Relaxed structures from a DFT study of these cases:
- a (111) superlattice of perovskite SrTiO3 and SrHfO3; 3 and 1 cation planes in turn, stress-free
- perovskite SrHfO3; stress-free

They can include metastable forms, forms that only their symmetry keeps from distorting, and reference structures, such as a clean host or a free molecule. Many lattices were held, and may come from another functional. Learned potentials proposed many of the starting structures, and made any amorphous part.

A crystal, started in the perovskite structure (HfSr4Ti3O12), loosely relaxed in PBEsol with the lattice free:
{"group": "P2_1/c", "cell": {"a": 9.655, "b": 5.564, "c": 9.62, "beta": 109.03}, "sites": [["Hf", "2a", 0, 0, 0], ["O", "4e", 0.1026, 0.0011, 0.8425], ["O", "4e", 0.1438, 0.7398, 0.112], ["O", "4e", 0.1487, 0.2497, 0.6166], ["O", "4e", 0.3643, 0.7474, 0.8846], ["O", "4e", 0.3677, 0.2459, 0.8884], ["O", "4e", 0.3989, 0.5011, 0.1453], ["Sr", "4e", 0.1356, 0.003, 0.3782], ["Sr", "4e", 0.3806, 0.5026, 0.6255], ["Ti", "2d", 0.5, 0, 0.5], ["Ti", "4e", 0.2533, 0.0001, 0.7498]]}

A crystal, started in the perovskite structure (HfSr4Ti3O12), relaxed in PBEsol with the lattice free:
{"group": "P-1", "cell": {"a": 5.542, "b": 5.568, "c": 9.648, "alpha": 89.77, "beta": 73.44, "gamma": 60.19}, "sites": [["Hf", "1h", 0.5, 0.5, 0.5], ["O", "2i", 0.1891, 0.6326, 0.3955], ["O", "2i", 0.2122, 0.126, 0.8974], ["O", "2i", 0.2552, 0.876, 0.6405], ["O", "2i", 0.2606, 0.367, 0.1303], ["O", "2i", 0.2822, 0.8549, 0.136], ["O", "2i", 0.2827, 0.3516, 0.6497], ["Sr", "2i", 0.2481, 0.6274, 0.8808], ["Sr", "2i", 0.2554, 0.123, 0.3649], ["Ti", "1d", 0.5, 0, 0], ["Ti", "2i", 0.0001, 0.2511, 0.7533]]}

A crystal, started in the perovskite structure (HfSr4Ti3O12), relaxed in r2SCAN+rVV10 with the lattice free:
{"group": "P-1", "cell": {"a": 5.554, "b": 5.578, "c": 9.659, "alpha": 89.75, "beta": 73.37, "gamma": 60.18}, "sites": [["Hf", "1h", 0.5, 0.5, 0.5], ["O", "2i", 0.1971, 0.6265, 0.3918], ["O", "2i", 0.2174, 0.1218, 0.8945], ["O", "2i", 0.2514, 0.8797, 0.6368], ["O", "2i", 0.2579, 0.3689, 0.1279], ["O", "2i", 0.2785, 0.3549, 0.6486], ["O", "2i", 0.2792, 0.8574, 0.1354], ["Sr", "2i", 0.2477, 0.6275, 0.8808], ["Sr", "2i", 0.2544, 0.1228, 0.3662], ["Ti", "1d", 0.5, 0, 0], ["Ti", "2i", 0.0001, 0.7486, 0.2466]]}

A crystal, started in the perovskite structure (HfSr4Ti3O12), relaxed in LDA with the lattice free:
{"group": "P-1", "cell": {"a": 5.485, "b": 5.521, "c": 9.555, "alpha": 89.64, "beta": 73.41, "gamma": 60.28}, "sites": [["Hf", "1h", 0.5, 0.5, 0.5], ["O", "2i", 0.1889, 0.6227, 0.3954], ["O", "2i", 0.2123, 0.1182, 0.8972], ["O", "2i", 0.2498, 0.8795, 0.6377], ["O", "2i", 0.2565, 0.3682, 0.1284], ["O", "2i", 0.2858, 0.8523, 0.1374], ["O", "2i", 0.287, 0.35, 0.6525], ["Sr", "2i", 0.2478, 0.6281, 0.881], ["Sr", "2i", 0.2546, 0.1228, 0.3653], ["Ti", "1d", 0.5, 0, 0], ["Ti", "2i", 0.0004, 0.7479, 0.2464]]}
